Relaxed structures from a DFT study of Li on Ir's site at the intrinsic stacking fault on (111) in Ir (Fm-3m)

They can include metastable forms and reference structures, such as a clean host or a free molecule. Learned potentials proposed many of the starting structures, and made any amorphous part.

A guest at one site (Ir131Li), relaxed in r2SCAN:
132
Lattice="8.1569 -4.7094 0 0 9.4187 0 0 0 24.4309" pbc="T T T"
Ir 5.437 -3.139 2.219
Ir 1.359 -0.785 2.218
Ir 4.081 -0.786 2.219
Ir 6.796 -0.785 2.219
Ir 0 1.57 2.218
Ir 2.719 1.57 2.218
Ir 5.438 1.571 2.219
Ir 1.359 3.927 2.219
Ir 4.079 3.925 2.219
Ir 6.795 3.923 2.219
Ir 0 6.278 2.219
Ir 2.719 6.278 2.219
Ir 6.798 -3.926 4.437
Ir 2.72 -1.568 4.437
Ir 5.442 -1.572 4.45
Ir 1.359 0.785 4.445
Ir 4.077 0.784 4.437
Ir 6.797 0.785 4.439
Ir 0.002 3.139 4.437
Ir 2.717 3.139 4.437
Ir 5.434 3.137 4.45
Ir 1.359 5.499 4.45
Ir 4.078 5.494 4.439
Ir -0.001 7.851 4.437
Ir 6.791 -2.351 6.66
Ir 0.002 0.001 6.669
Ir 2.717 0.001 6.669
Ir 5.436 0.003 6.668
Ir 8.155 -0.003 6.668
Ir 1.359 2.353 6.669
Ir 4.085 2.358 6.66
Ir 6.801 2.355 6.668
Ir 2.721 4.706 6.668
Ir 5.44 4.712 6.668
Ir 1.359 7.057 6.66
Ir 4.075 7.064 6.668
Ir 5.443 -3.136 8.885
Ir 1.359 -0.774 8.896
Ir 4.059 -0.774 8.892
Ir 6.797 -0.791 8.885
Ir 0.01 1.564 8.896
Ir 2.709 1.564 8.896
Ir 5.433 1.573 8.885
Ir 1.359 3.902 8.892
Ir 4.079 3.919 8.885
Ir 6.817 3.936 8.892
Ir 0.005 6.282 8.885
Ir 2.714 6.282 8.885
Ir 6.813 -3.929 11.091
Ir 2.716 -1.554 11.091
Ir 5.434 -1.568 11.091
Li 1.359 0.785 11.111
Ir 4.063 0.78 11.091
Ir 6.797 0.785 11.089
Ir 0.012 3.129 11.091
Ir 2.707 3.129 11.091
Ir 5.441 3.142 11.091
Ir 1.359 5.49 11.091
Ir 4.078 5.494 11.089
Ir 0.003 7.864 11.091
Ir 5.442 -3.14 13.327
Ir 1.359 -0.782 13.305
Ir 4.066 -0.778 13.316
Ir 6.8 -0.789 13.327
Ir 0.002 1.569 13.305
Ir 2.717 1.569 13.305
Ir 5.434 1.57 13.327
Ir 1.359 3.91 13.316
Ir 4.076 3.921 13.327
Ir 6.809 3.931 13.316
Ir 0.002 6.283 13.327
Ir 2.717 6.283 13.327
Ir 6.799 -3.925 15.54
Ir 2.719 -1.568 15.54
Ir 5.438 -1.57 15.539
Ir 1.359 0.785 15.51
Ir 4.077 0.784 15.54
Ir 6.797 0.785 15.539
Ir 0.001 3.139 15.54
Ir 2.717 3.139 15.54
Ir 5.438 3.14 15.539
Ir 1.359 5.494 15.539
Ir 4.078 5.494 15.539
Ir 0 7.85 15.54
Ir 4.077 -2.353 17.754
Ir 6.798 -2.355 17.76
Ir 0.003 0.002 17.754
Ir 2.716 0.002 17.754
Ir 5.436 0 17.754
Ir 1.359 2.351 17.754
Ir 4.078 2.354 17.76
Ir 6.798 2.356 17.754
Ir 0.001 4.708 17.754
Ir 2.718 4.708 17.754
Ir 5.44 4.709 17.754
Ir 1.359 7.065 17.76
Ir 5.437 -3.139 19.981
Ir 1.359 -0.785 19.984
Ir 4.078 -0.785 19.981
Ir 6.797 -0.785 19.981
Ir 0 1.57 19.984
Ir 2.719 1.57 19.984
Ir 5.438 1.57 19.981
Ir 1.359 3.924 19.981
Ir 4.079 3.925 19.981
Ir 6.798 3.925 19.981
Ir 0 6.278 19.981
Ir 2.719 6.278 19.981
Ir 6.797 -3.925 22.204
Ir 2.719 -1.57 22.204
Ir 5.436 -1.569 22.205
Ir 1.359 0.785 22.204
Ir 4.079 0.785 22.204
Ir 6.797 0.785 22.203
Ir 0 3.14 22.204
Ir 2.719 3.14 22.204
Ir 5.439 3.14 22.205
Ir 1.359 5.492 22.205
Ir 4.078 5.494 22.203
Ir -0.001 7.849 22.204
Ir 4.078 -2.355 24.427
Ir 6.797 -2.355 24.428
Ir 0.001 0.001 24.424
Ir 2.718 0.001 24.424
Ir 5.438 0 24.427
Ir 1.359 2.353 24.424
Ir 4.078 2.355 24.428
Ir 6.797 2.355 24.427
Ir 0 4.709 24.427
Ir 2.719 4.709 24.427
Ir 5.438 4.709 24.427
Ir 1.359 7.064 24.428

A guest at one site (Ir131Li), relaxed in r2SCAN:
132
Lattice="8.1569 -4.7094 0 0 9.4187 0 0 0 24.4309" pbc="T T T"
Ir 4.078 -2.355 -0.002
Ir 6.797 -2.354 -0.002
Ir 6.798 2.355 -0.002
Ir 0 4.709 -0.002
Ir 5.438 4.709 -0.002
Ir 1.36 7.064 -0.002
Ir 5.438 -3.14 2.219
Ir 8.156 -3.141 2.215
Ir 4.08 -0.785 2.215
Ir 6.802 -0.788 2.228
Ir 2.719 1.57 2.223
Ir 5.439 1.569 2.215
Ir 1.36 3.926 2.215
Ir 4.078 3.926 2.215
Ir 6.793 3.922 2.228
Ir 0 6.279 2.219
Ir 2.719 6.285 2.228
Ir 1.358 8.634 2.215
Ir 6.801 -3.921 4.442
Ir 5.433 -1.568 4.442
Ir 8.155 -1.569 4.435
Ir 1.363 0.787 4.44
Ir 4.075 0.787 4.44
Ir 6.794 0.788 4.442
Ir 2.719 3.136 4.44
Ir 5.44 3.141 4.435
Ir 1.359 5.489 4.442
Ir 4.079 5.489 4.442
Ir 2.719 7.847 4.435
Ir 0.005 7.851 4.442
Ir 6.798 -2.351 6.666
Ir 0.013 0.008 6.677
Ir 2.719 0.004 6.667
Ir 5.425 0.008 6.677
Ir 8.154 -0.003 6.666
Ir 1.363 2.353 6.667
Ir 4.075 2.353 6.667
Ir 6.796 2.358 6.666
Ir 2.719 4.694 6.677
Ir 5.441 4.707 6.666
Ir 1.363 7.063 6.666
Ir 4.075 7.063 6.666
Ir 5.438 -3.14 8.875
Ir 1.375 -0.76 8.878
Ir 4.062 -0.76 8.878
Ir 6.797 -0.785 8.879
Ir 0.03 1.571 8.878
Li 2.719 1.57 8.874
Ir 5.408 1.571 8.878
Ir 1.373 3.898 8.878
Ir 4.065 3.898 8.878
Ir 6.798 3.925 8.879
Ir 0 6.279 8.875
Ir 2.719 6.279 8.879
Ir 2.719 -1.557 11.071
Ir 5.439 -1.567 11.085
Ir 1.372 0.792 11.072
Ir 4.066 0.792 11.072
Ir 6.795 0.783 11.085
Ir 0.011 3.133 11.071
Ir 2.719 3.125 11.072
Ir 5.427 3.133 11.071
Ir 8.156 3.143 11.085
Ir 1.363 5.494 11.085
Ir 4.075 5.494 11.085
Ir 6.8 5.492 11.085
Ir 5.438 -3.14 13.33
Ir 1.359 -0.786 13.327
Ir 4.079 -0.786 13.327
Ir 6.796 -0.784 13.33
Ir -0.001 1.57 13.327
Ir 2.719 1.57 13.301
Ir 5.439 1.57 13.327
Ir 1.359 3.925 13.327
Ir 4.079 3.925 13.327
Ir 6.799 3.925 13.33
Ir 0 6.279 13.33
Ir 2.719 6.277 13.33
Ir 6.798 -3.923 15.542
Ir 2.719 -1.57 15.544
Ir 5.437 -1.57 15.542
Ir 1.361 0.786 15.54
Ir 4.077 0.786 15.54
Ir 6.797 0.786 15.542
Ir 0 3.14 15.544
Ir 2.719 3.138 15.54
Ir 5.438 3.14 15.544
Ir 1.359 5.493 15.542
Ir 4.079 5.493 15.542
Ir 0.001 7.849 15.542
Ir 4.077 -2.353 17.759
Ir 6.799 -2.355 17.759
Ir 0 0 17.758
Ir 2.719 0.002 17.759
Ir 5.437 0 17.758
Ir 1.361 2.354 17.759
Ir 4.077 2.354 17.759
Ir 6.796 2.355 17.759
Ir 0.001 4.708 17.759
Ir 2.719 4.709 17.758
Ir 5.437 4.708 17.759
Ir 1.36 7.066 17.759
Ir 5.438 -3.14 19.984
Ir 8.156 -3.139 19.984
Ir 4.078 -0.786 19.984
Ir 6.796 -0.784 19.986
Ir 2.719 1.57 19.987
Ir 5.439 1.57 19.984
Ir 1.359 3.925 19.984
Ir 4.079 3.925 19.984
Ir 6.799 3.925 19.986
Ir 0 6.279 19.984
Ir 2.719 6.278 19.986
Ir 1.359 8.633 19.984
Ir 6.798 -3.924 22.208
Ir 2.719 -1.57 22.207
Ir 5.438 -1.57 22.208
Ir 1.36 0.785 22.203
Ir 4.078 0.785 22.203
Ir 6.797 0.785 22.208
Ir 0 3.14 22.207
Ir 2.719 3.139 22.203
Ir 5.438 3.14 22.207
Ir 1.36 5.494 22.208
Ir 4.078 5.494 22.208
Ir 0 7.849 22.208
Ir -0.001 0 24.428
Ir 2.719 0.001 24.428
Ir 5.439 0 24.428
Ir 1.36 2.354 24.428
Ir 4.078 2.354 24.428
Ir 2.719 4.71 24.428

A guest at one site (Ir131Li), relaxed in r2SCAN:
132
Lattice="8.1569 -4.7094 0 0 9.4187 0 0 0 24.4309" pbc="T T T"
Ir 4.082 -2.357 0.007
Ir 0 0 0.002
Ir 5.438 0 -0.002
Ir 4.074 2.352 0.007
Ir 0 4.714 0.007
Ir 2.719 4.709 -0.002
Ir 5.436 -3.139 2.214
Ir 1.357 -0.783 2.219
Ir 4.075 -0.781 2.221
Ir 6.795 -0.79 2.221
Ir 0 1.567 2.219
Ir 2.72 1.571 2.214
Ir 5.443 1.571 2.221
Ir 1.361 3.919 2.221
Ir 4.082 3.929 2.221
Ir 6.8 3.926 2.219
Ir 0 6.277 2.214
Ir 2.714 6.28 2.221
Ir 6.804 -3.928 4.443
Ir 5.435 -1.574 4.44
Ir 1.353 0.781 4.443
Ir 4.077 0.789 4.44
Ir 6.802 0.784 4.44
Ir 2.722 3.136 4.44
Ir 1.355 5.494 4.44
Ir 4.08 5.499 4.44
Ir 0 7.856 4.443
Ir 2.706 -1.562 4.451
Ir 0 3.124 4.451
Ir 5.451 3.147 4.451
Ir 4.077 -2.354 6.659
Ir 6.808 -2.374 6.658
Li 0 0 6.652
Ir 2.697 0 6.658
Ir 5.438 0 6.659
Ir 1.349 2.335 6.658
Ir 4.079 2.355 6.659
Ir 6.809 2.374 6.658
Ir 0 4.708 6.659
Ir 2.719 4.709 6.659
Ir 5.46 4.71 6.658
Ir 1.348 7.083 6.658
Ir 5.451 -3.147 8.856
Ir 1.348 -0.778 8.865
Ir 4.075 -0.789 8.868
Ir 6.803 -0.785 8.868
Ir 0 1.556 8.865
Ir 2.706 1.562 8.856
Ir 5.436 1.575 8.868
Ir 1.354 3.924 8.868
Ir 4.082 3.92 8.868
Ir 6.809 3.931 8.865
Ir 0 6.294 8.856
Ir 2.721 6.284 8.868
Ir 6.796 -3.924 11.088
Ir 2.718 -1.569 11.09
Ir 5.441 -1.57 11.08
Ir 1.361 0.786 11.088
Ir 4.076 0.782 11.08
Ir 6.796 0.788 11.08
Ir 0 3.138 11.09
Ir 2.715 3.139 11.08
Ir 5.439 3.14 11.09
Ir 1.361 5.498 11.08
Ir 4.081 5.491 11.08
Ir 0 7.848 11.088
Ir 5.436 -3.138 13.333
Ir 1.362 -0.786 13.331
Ir 4.076 -0.785 13.328
Ir 6.799 -0.787 13.328
Ir 0 1.573 13.331
Ir 2.721 1.571 13.333
Ir 5.439 1.572 13.328
Ir 1.358 3.922 13.328
Ir 4.081 3.924 13.328
Ir 6.795 3.923 13.331
Ir 0 6.276 13.333
Ir 2.718 6.282 13.328
Ir 6.798 -3.925 15.545
Ir 2.72 -1.57 15.547
Ir 5.439 -1.569 15.544
Ir 1.359 0.785 15.545
Ir 4.078 0.784 15.544
Ir 6.796 0.786 15.544
Ir 0 3.141 15.547
Ir 2.718 3.14 15.544
Ir 5.437 3.139 15.547
Ir 1.36 5.495 15.544
Ir 4.079 5.493 15.544
Ir 0 7.85 15.545
Ir 4.078 -2.354 17.763
Ir 6.797 -2.355 17.761
Ir 0 0 17.762
Ir 2.719 0 17.761
Ir 5.438 0 17.76
Ir 1.36 2.354 17.761
Ir 4.079 2.355 17.763
Ir 6.798 2.355 17.761
Ir 0 4.709 17.763
Ir 2.719 4.709 17.76
Ir 5.438 4.71 17.761
Ir 1.359 7.064 17.761
Ir 5.438 -3.14 19.988
Ir 1.359 -0.785 19.984
Ir 4.079 -0.785 19.988
Ir 6.797 -0.784 19.988
Ir 0 1.569 19.984
Ir 2.719 1.57 19.988
Ir 5.438 1.569 19.988
Ir 1.36 3.925 19.988
Ir 4.078 3.925 19.988
Ir 6.798 3.925 19.984
Ir 0 6.279 19.988
Ir 2.719 6.279 19.988
Ir 6.798 -3.925 22.208
Ir 2.719 -1.57 22.208
Ir 5.437 -1.569 22.209
Ir 1.359 0.784 22.208
Ir 4.079 0.785 22.209
Ir 6.797 0.784 22.209
Ir 0 3.14 22.208
Ir 2.72 3.14 22.209
Ir 5.438 3.139 22.208
Ir 1.359 5.493 22.209
Ir 4.078 5.495 22.209
Ir 0 7.85 22.208
Ir 6.798 -2.354 24.426
Ir 2.719 -0.001 24.426
Ir 1.359 2.355 24.426
Ir 6.797 2.355 24.426
Ir 5.438 4.708 24.426
Ir 1.36 7.064 24.426

A guest at one site (Ir131Li), relaxed in r2SCAN:
132
Lattice="8.1569 -4.7094 0 0 9.4187 0 0 0 24.4309" pbc="T T T"
Ir 6.799 -2.35 0
Ir 0.014 0.008 0.012
Ir 2.719 0.008 0.005
Ir 5.424 0.008 0.012
Ir 8.154 -0.004 0
Ir 1.366 2.351 0.005
Ir 4.072 2.351 0.005
Ir 6.796 2.359 0
Ir 2.719 4.693 0.012
Ir 5.441 4.706 0
Ir 1.364 7.063 0
Ir 4.074 7.063 0
Ir 5.438 -3.14 2.215
Ir 1.371 -0.765 2.215
Ir 4.067 -0.765 2.215
Ir 6.798 -0.785 2.215
Ir 0.023 1.57 2.215
Li 2.719 1.57 2.216
Ir 5.415 1.57 2.215
Ir 1.371 3.905 2.215
Ir 4.067 3.905 2.215
Ir 6.797 3.924 2.215
Ir 0 6.279 2.215
Ir 2.719 6.279 2.215
Ir 2.719 -1.553 4.417
Ir 5.441 -1.567 4.43
Ir 1.366 0.789 4.426
Ir 4.072 0.789 4.426
Ir 6.796 0.781 4.43
Ir 0.014 3.131 4.417
Ir 2.719 3.132 4.426
Ir 5.424 3.131 4.417
Ir 8.154 3.143 4.43
Ir 1.364 5.495 4.43
Ir 4.074 5.495 4.43
Ir 6.799 5.49 4.43
Ir 6.801 -2.359 6.653
Ir 4.08 -2.349 6.653
Ir 2.719 0.002 6.653
Ir 5.439 -0.001 6.66
Ir 1.361 2.354 6.653
Ir 4.077 2.354 6.653
Ir 6.794 2.35 6.653
Ir 0.006 4.708 6.653
Ir 2.719 4.711 6.66
Ir 5.432 4.708 6.653
Ir 8.155 4.708 6.66
Ir 1.358 7.07 6.653
Ir 5.438 -3.14 8.87
Ir 1.36 -0.785 8.874
Ir 4.077 -0.785 8.874
Ir 6.794 -0.783 8.861
Ir 0 1.571 8.874
Ir 2.719 1.57 8.865
Ir 5.438 1.571 8.874
Ir 1.359 3.924 8.874
Ir 4.079 3.924 8.874
Ir 6.801 3.927 8.861
Ir 0 6.279 8.87
Ir 2.719 6.275 8.861
Ir 6.797 -3.925 11.084
Ir 2.719 -1.57 11.084
Ir 5.438 -1.57 11.084
Ir 1.361 0.786 11.085
Ir 4.077 0.786 11.085
Ir 6.798 0.785 11.084
Ir 0 3.14 11.084
Ir 2.719 3.138 11.085
Ir 5.438 3.14 11.084
Ir 1.359 5.495 11.084
Ir 4.079 5.495 11.084
Ir 0 7.848 11.084
Ir 5.438 -3.14 13.33
Ir 1.359 -0.785 13.333
Ir 4.079 -0.785 13.333
Ir 6.797 -0.784 13.334
Ir -0.001 1.57 13.333
Ir 2.719 1.57 13.332
Ir 5.439 1.57 13.333
Ir 1.359 3.925 13.333
Ir 4.079 3.925 13.333
Ir 6.798 3.925 13.334
Ir 0 6.279 13.33
Ir 2.719 6.278 13.334
Ir 8.156 -1.569 15.549
Ir 1.361 0.786 15.545
Ir 4.077 0.786 15.545
Ir 2.719 3.138 15.545
Ir 5.439 3.14 15.549
Ir 2.719 7.848 15.549
Ir 5.439 -1.57 15.55
Ir 6.798 0.784 15.55
Ir 8.156 3.139 15.55
Ir 1.36 5.495 15.55
Ir 4.078 5.495 15.55
Ir 6.797 5.494 15.55
Ir 4.078 -2.355 17.765
Ir 6.797 -2.354 17.765
Ir 0 0 17.765
Ir 2.719 0 17.764
Ir 5.438 0 17.765
Ir 1.36 2.355 17.764
Ir 4.078 2.355 17.764
Ir 6.797 2.355 17.765
Ir 0 4.709 17.765
Ir 2.719 4.709 17.765
Ir 5.438 4.709 17.765
Ir 1.36 7.064 17.765
Ir 5.438 -3.14 19.989
Ir 1.359 -0.785 19.986
Ir 4.079 -0.785 19.986
Ir 6.801 -0.787 19.999
Ir 0 1.569 19.986
Ir 2.719 1.57 19.995
Ir 5.438 1.569 19.986
Ir 1.36 3.925 19.986
Ir 4.078 3.925 19.986
Ir 6.794 3.922 19.999
Ir 0 6.279 19.989
Ir 2.719 6.284 19.999
Ir 6.801 -3.92 22.212
Ir 5.432 -1.568 22.212
Ir 8.155 -1.569 22.204
Ir 1.362 0.786 22.212
Ir 4.076 0.786 22.212
Ir 6.793 0.789 22.212
Ir 2.719 3.136 22.212
Ir 5.44 3.141 22.204
Ir 1.358 5.489 22.212
Ir 4.08 5.489 22.212
Ir 2.719 7.847 22.204
Ir 0.006 7.85 22.212

A guest at one site (Ir131Li), relaxed in r2SCAN:
132
Lattice="8.1569 -4.7094 0 0 9.4187 0 0 0 24.4309" pbc="T T T"
Ir 5.452 -3.148 2.198
Ir 1.352 -0.78 2.206
Ir 4.077 -0.79 2.21
Ir 6.802 -0.784 2.21
Ir 0 1.561 2.206
Ir 2.705 1.562 2.198
Ir 5.435 1.574 2.21
Ir 1.354 3.925 2.21
Ir 4.08 3.92 2.21
Ir 6.805 3.929 2.206
Ir 0 6.295 2.198
Ir 2.722 6.283 2.21
Ir 6.8 -3.926 4.43
Ir 2.722 -1.572 4.436
Ir 5.444 -1.571 4.428
Ir 1.357 0.784 4.43
Ir 4.074 0.781 4.428
Ir 6.796 0.791 4.428
Ir 0 3.143 4.436
Ir 2.713 3.138 4.428
Ir 5.435 3.138 4.436
Ir 1.361 5.5 4.428
Ir 4.083 5.49 4.428
Ir 0 7.851 4.43
Ir 4.074 -2.352 6.646
Ir 4.083 2.358 6.646
Ir 0 4.704 6.646
Ir 6.797 -2.355 6.659
Ir 0 0 6.651
Ir 2.719 0.001 6.659
Ir 5.438 0 6.655
Ir 1.36 2.355 6.659
Ir 6.798 2.354 6.659
Ir 2.719 4.709 6.655
Ir 5.438 4.71 6.659
Ir 1.359 7.063 6.659
Ir 5.437 -3.139 8.87
Ir 1.359 -0.785 8.872
Ir 4.079 -0.786 8.871
Ir 6.798 -0.784 8.871
Ir 0 1.569 8.872
Ir 2.72 1.571 8.87
Ir 5.437 1.57 8.871
Ir 1.359 3.925 8.871
Ir 4.078 3.924 8.871
Ir 6.798 3.925 8.872
Ir 0 6.278 8.87
Ir 2.72 6.279 8.871
Ir 6.798 -3.925 11.089
Ir 2.718 -1.569 11.085
Ir 5.438 -1.569 11.086
Ir 1.359 0.785 11.089
Ir 4.079 0.785 11.086
Ir 6.797 0.785 11.086
Ir 0 3.138 11.085
Ir 2.719 3.14 11.086
Ir 5.439 3.14 11.085
Ir 1.36 5.494 11.086
Ir 4.078 5.494 11.086
Ir 0 7.849 11.089
Ir 5.439 -3.14 13.336
Ir 1.359 -0.785 13.332
Ir 4.079 -0.785 13.336
Ir 6.797 -0.785 13.336
Ir 0 1.57 13.332
Ir 2.718 1.569 13.336
Ir 5.438 1.569 13.336
Ir 1.36 3.924 13.336
Ir 4.078 3.925 13.336
Ir 6.798 3.925 13.332
Ir 0 6.28 13.336
Ir 2.719 6.279 13.336
Ir 6.798 -3.925 15.55
Ir 1.359 0.785 15.55
Ir 0 7.85 15.55
Ir 2.72 -1.571 15.551
Ir 5.437 -1.57 15.551
Ir 4.079 0.786 15.551
Ir 6.798 0.784 15.551
Ir 0 3.141 15.551
Ir 2.72 3.14 15.551
Ir 5.437 3.139 15.551
Ir 1.359 5.494 15.551
Ir 4.078 5.495 15.551
Ir 4.083 -2.358 17.775
Ir 6.798 -2.354 17.762
Ir 0 0 17.77
Ir 2.719 -0.001 17.762
Ir 5.438 0 17.766
Ir 1.359 2.355 17.762
Ir 4.074 2.352 17.775
Ir 6.797 2.355 17.762
Ir 0 4.715 17.775
Ir 2.719 4.709 17.766
Ir 5.438 4.709 17.762
Ir 1.36 7.064 17.762
Ir 5.435 -3.138 19.985
Ir 1.357 -0.784 19.991
Ir 4.074 -0.781 19.993
Ir 6.796 -0.791 19.993
Ir 0 1.567 19.991
Ir 2.722 1.572 19.985
Ir 5.444 1.571 19.993
Ir 1.361 3.919 19.993
Ir 4.083 3.929 19.993
Ir 6.8 3.926 19.991
Ir 0 6.276 19.985
Ir 2.713 6.281 19.993
Ir 6.805 -3.929 22.215
Ir 2.705 -1.562 22.223
Ir 5.435 -1.574 22.211
Ir 1.352 0.78 22.215
Ir 4.077 0.79 22.211
Ir 6.802 0.784 22.211
Ir 0 3.124 22.223
Ir 2.722 3.136 22.211
Ir 5.452 3.148 22.223
Ir 1.354 5.493 22.211
Ir 4.08 5.499 22.211
Ir 0 7.858 22.215
Ir 4.078 -2.355 24.426
Ir 6.809 -2.374 24.426
Li 0 0 24.426
Ir 2.696 0 24.426
Ir 5.438 0 24.426
Ir 1.348 2.335 24.426
Ir 4.078 2.355 24.426
Ir 6.809 2.374 24.426
Ir 0 4.709 24.426
Ir 2.719 4.709 24.426
Ir 5.461 4.709 24.426
Ir 1.348 7.084 24.426
